Relaxed structures from a DFT study of these cases:
- Cl in place of one Al atom in the top plane of the Al/Ru-terminated RuAl(110) surface
- Cl in place of one Al atom 2.1 Å below the Al/Ru-terminated RuAl(110) surface
- Cl in place of one Al atom 4.2 Å below the Al/Ru-terminated RuAl(110) surface

They can include metastable forms, forms that only their symmetry keeps from distorting, and reference structures, such as a clean host or a free molecule. Many lattices were held, and may come from another functional. Learned potentials proposed many of the starting structures, and made any amorphous part.

A slab (35 Al, 1 Cl and 36 Ru atoms), relaxed in rev-vdW-DF2 with the first 24 atoms held:
72
Lattice="8.9748 0 0 -2.9916 8.4615 0 0 0 24.1" pbc="T T F"
Ru 4.487 0 5.5
Al 1.994 0.705 5.5
Ru -0.499 1.41 5.5
Al 5.983 2.115 5.5
Ru 3.49 2.821 5.5
Al 0.997 3.526 5.5
Ru -1.496 4.231 5.5
Al 4.986 4.936 5.5
Ru 2.493 5.641 5.5
Al 0 6.346 5.5
Ru -2.493 7.051 5.5
Al 3.989 7.756 5.5
Al 0 0 7.615
Ru 6.482 0.705 7.615
Al 3.989 1.41 7.615
Ru 1.496 2.115 7.615
Al -0.997 2.821 7.615
Ru 5.485 3.526 7.615
Al 2.992 4.231 7.615
Ru 0.499 4.936 7.615
Al -1.994 5.641 7.615
Ru 4.487 6.346 7.615
Al 1.994 7.051 7.615
Ru -0.499 7.756 7.615
Ru 4.486 0.003 9.725
Al 1.993 0.703 9.719
Ru 8.475 1.411 9.72
Al 5.983 2.122 9.7
Ru 3.487 2.818 9.729
Al 0.997 3.525 9.717
Ru -1.493 4.235 9.723
Al 4.988 4.93 9.7
Ru 2.492 5.639 9.723
Al 0.001 6.35 9.716
Ru 6.482 7.049 9.725
Al 3.988 7.757 9.706
Al -0.001 0.004 11.826
Ru 6.473 0.724 11.805
Ru 1.496 2.116 11.842
Al -0.992 2.825 11.837
Ru 5.476 3.522 11.824
Ru 0.505 4.943 11.841
Al -1.988 5.637 11.841
Ru 4.488 6.327 11.804
Al 1.996 7.055 11.841
Ru -0.495 7.754 11.849
Al 3.987 1.395 11.862
Al 2.981 4.241 11.86
Al 4.001 7.771 13.815
Al 2.006 0.702 13.94
Ru 8.474 1.411 13.942
Al 5.982 2.12 13.926
Ru 3.487 2.82 13.938
Al 1.002 3.542 13.934
Ru -1.493 4.223 13.948
Al 4.99 4.928 13.925
Ru -2.495 7.059 13.932
Ru 2.509 5.68 13.994
Al -0.008 6.329 13.959
Ru 1.519 8.438 13.996
Ru 6.542 0.574 15.94
Ru 4.394 6.495 15.93
Al 0.121 0.005 16.033
Ru 1.506 2.141 16.012
Ru 5.46 3.509 16.037
Al 6.883 5.648 16.003
Al 3.997 1.419 16.059
Al 7.956 2.81 16.051
Al 2.999 4.236 16.056
Ru 0.488 4.934 16.073
Ru -0.429 7.716 16.058
Cl 1.11 6.691 17.542

A slab (35 Al, 1 Cl and 36 Ru atoms), relaxed in rev-vdW-DF2 with the first 24 atoms held:
72
Lattice="8.9748 0 0 -2.9916 8.4615 0 0 0 24.1" pbc="T T F"
Ru 4.487 0 5.5
Al 1.994 0.705 5.5
Ru -0.499 1.41 5.5
Al 5.983 2.115 5.5
Ru 3.49 2.821 5.5
Al 0.997 3.526 5.5
Ru -1.496 4.231 5.5
Al 4.986 4.936 5.5
Ru 2.493 5.641 5.5
Al 0 6.346 5.5
Ru -2.493 7.051 5.5
Al 3.989 7.756 5.5
Al 0 0 7.615
Ru 6.482 0.705 7.615
Al 3.989 1.41 7.615
Ru 1.496 2.115 7.615
Al -0.997 2.821 7.615
Ru 5.485 3.526 7.615
Al 2.992 4.231 7.615
Ru 0.499 4.936 7.615
Al -1.994 5.641 7.615
Ru 4.487 6.346 7.615
Al 1.994 7.051 7.615
Ru -0.499 7.756 7.615
Ru 4.488 0.003 9.728
Al 1.993 0.711 9.71
Ru 8.472 1.408 9.724
Al 5.981 2.12 9.71
Ru 3.489 2.822 9.728
Al 0.999 3.519 9.707
Ru -1.494 4.231 9.722
Al 4.987 4.934 9.707
Ru 2.492 5.639 9.727
Al 0.002 6.347 9.71
Ru -2.491 7.053 9.724
Al 3.988 7.754 9.711
Al 8.97 0.005 11.837
Ru 6.473 0.708 11.823
Ru 1.494 2.118 11.839
Al 7.973 2.816 11.842
Ru 5.478 3.529 11.833
Ru 0.506 4.921 11.819
Al -1.989 5.639 11.832
Ru 4.488 6.334 11.825
Al 1.994 7.047 11.846
Ru -0.496 7.767 11.819
Al 3.991 1.403 11.861
Al 2.986 4.242 11.864
Al 1.993 0.709 13.927
Al 5.973 2.12 13.924
Ru 3.488 2.819 13.939
Al 0.987 3.532 13.95
Ru 7.474 4.23 13.949
Al 4.979 4.945 13.949
Al -0.013 6.321 13.862
Ru 6.48 7.051 13.932
Al 3.998 7.753 13.876
Ru 8.467 1.411 13.959
Ru 2.485 5.655 13.999
Ru 1.499 8.429 14
Ru 6.544 0.668 15.968
Ru 1.528 2.11 16.035
Al -0.963 2.867 16.042
Ru 5.47 3.495 16.037
Ru 0.491 5.068 15.999
Al 6.885 5.645 16.01
Ru 4.38 6.454 15.999
Ru -0.412 7.674 15.957
Al -2.894 8.433 16.02
Al 4.011 1.398 16.058
Al 3.006 4.179 16.067
Cl 2.323 6.086 17.452

A slab (35 Al, 1 Cl and 36 Ru atoms), relaxed in rev-vdW-DF2 with the first 24 atoms held:
72
Lattice="8.9748 0 0 -2.9916 8.4615 0 0 0 24.1" pbc="T T F"
Ru 4.487 0 5.5
Al 1.994 0.705 5.5
Ru -0.499 1.41 5.5
Al 5.983 2.115 5.5
Ru 3.49 2.821 5.5
Al 0.997 3.526 5.5
Ru -1.496 4.231 5.5
Al 4.986 4.936 5.5
Ru 2.493 5.641 5.5
Al 0 6.346 5.5
Ru -2.493 7.051 5.5
Al 3.989 7.756 5.5
Al 0 0 7.615
Ru 6.482 0.705 7.615
Al 3.989 1.41 7.615
Ru 1.496 2.115 7.615
Al -0.997 2.821 7.615
Ru 5.485 3.526 7.615
Al 2.992 4.231 7.615
Ru 0.499 4.936 7.615
Al -1.994 5.641 7.615
Ru 4.487 6.346 7.615
Al 1.994 7.051 7.615
Ru -0.499 7.756 7.615
Ru 4.485 0 9.723
Al 1.995 0.704 9.718
Ru -0.497 1.416 9.717
Al 5.984 2.11 9.711
Ru 3.49 2.82 9.723
Al 1 3.525 9.718
Ru -1.493 4.231 9.726
Al 4.985 4.94 9.711
Ru 2.493 5.64 9.723
Al 0.001 6.348 9.717
Ru -2.489 7.048 9.717
Al 3.989 7.757 9.703
Al 0.007 0.001 11.799
Ru 6.47 0.71 11.812
Al 3.978 1.409 11.84
Ru 1.491 2.111 11.849
Al -0.997 2.817 11.843
Ru 5.483 3.524 11.814
Al 2.984 4.222 11.84
Ru 0.496 4.937 11.837
Al 6.977 5.644 11.841
Ru 4.479 6.334 11.812
Al 1.986 7.051 11.834
Ru -0.502 7.753 11.85
Ru 4.498 0.005 13.943
Ru 8.451 1.378 13.941
Al 5.96 2.168 13.924
Ru 3.482 2.813 13.946
Al 1.006 3.536 13.941
Ru -1.479 4.237 13.934
Al 4.999 4.877 13.923
Ru 2.502 5.646 13.937
Ru 6.44 7.055 13.942
Al 2.003 0.695 13.967
Al 0.002 6.351 13.957
Cl 4.2 7.833 14.32
Ru 6.473 0.744 16.016
Ru 1.508 2.157 16.042
Ru 0.501 4.916 16.041
Ru 4.517 6.318 16.014
Al 3.978 1.409 16.095
Al -0.997 2.825 16.07
Ru 5.488 3.524 16.06
Al 3.009 4.244 16.079
Al -1.974 5.633 16.08
Al 1.951 7.022 16.14
Ru -0.49 7.745 16.052
Al 0.101 0.052 16.251

A slab (35 Al, 1 Cl and 36 Ru atoms), relaxed in rev-vdW-DF2 with the first 24 atoms held:
72
Lattice="8.9748 0 0 -2.9916 8.4615 0 0 0 24.1" pbc="T T F"
Ru 4.487 0 5.5
Al 1.994 0.705 5.5
Ru -0.499 1.41 5.5
Al 5.983 2.115 5.5
Ru 3.49 2.821 5.5
Al 0.997 3.526 5.5
Ru -1.496 4.231 5.5
Al 4.986 4.936 5.5
Ru 2.493 5.641 5.5
Al 0 6.346 5.5
Ru -2.493 7.051 5.5
Al 3.989 7.756 5.5
Al 0 0 7.615
Ru 6.482 0.705 7.615
Al 3.989 1.41 7.615
Ru 1.496 2.115 7.615
Al -0.997 2.821 7.615
Ru 5.485 3.526 7.615
Al 2.992 4.231 7.615
Ru 0.499 4.936 7.615
Al -1.994 5.641 7.615
Ru 4.487 6.346 7.615
Al 1.994 7.051 7.615
Ru -0.499 7.756 7.615
Al 1.998 0.71 9.719
Ru -0.496 1.403 9.736
Al 5.984 2.113 9.718
Al 0.948 3.527 9.676
Ru 7.469 4.228 9.735
Al 5.019 4.971 9.679
Ru 2.49 5.648 9.733
Al -0.006 6.345 9.711
Ru -2.484 7.062 9.729
Al 3.991 7.762 9.71
Ru 1.497 8.455 9.71
Ru 3.481 2.851 9.759
Ru 6.501 0.708 11.839
Al 4.034 1.288 11.845
Ru 1.519 2.168 11.846
Al -0.997 2.824 11.848
Ru 5.439 3.552 11.849
Cl 3.106 3.909 11.839
Ru 0.489 4.951 11.844
Ru 4.493 6.371 11.844
Ru -0.512 7.746 11.841
Al 0.005 0 11.851
Al -1.991 5.639 11.85
Al 1.992 7.071 11.851
Al 2.001 0.716 13.944
Ru -0.492 1.412 13.947
Al 5.984 2.106 13.945
Ru 3.481 2.86 13.925
Ru 7.458 4.226 13.948
Al 0.946 3.546 14
Al 5.012 4.991 13.998
Ru 2.49 5.66 13.95
Al -0.002 6.34 13.957
Ru -2.475 7.067 13.959
Al 3.995 7.766 13.958
Ru 1.496 8.46 13.972
Ru 1.521 2.126 16.046
Ru 5.469 3.514 16.039
Ru -0.503 7.753 16.043
Al 0.007 0.016 16.071
Ru 6.487 0.705 16.053
Al 3.993 1.399 16.074
Al -0.996 2.821 16.071
Al 2.99 4.251 16.072
Ru 0.488 4.944 16.074
Al 6.973 5.635 16.078
Ru 4.492 6.366 16.072
Al 1.998 7.042 16.065
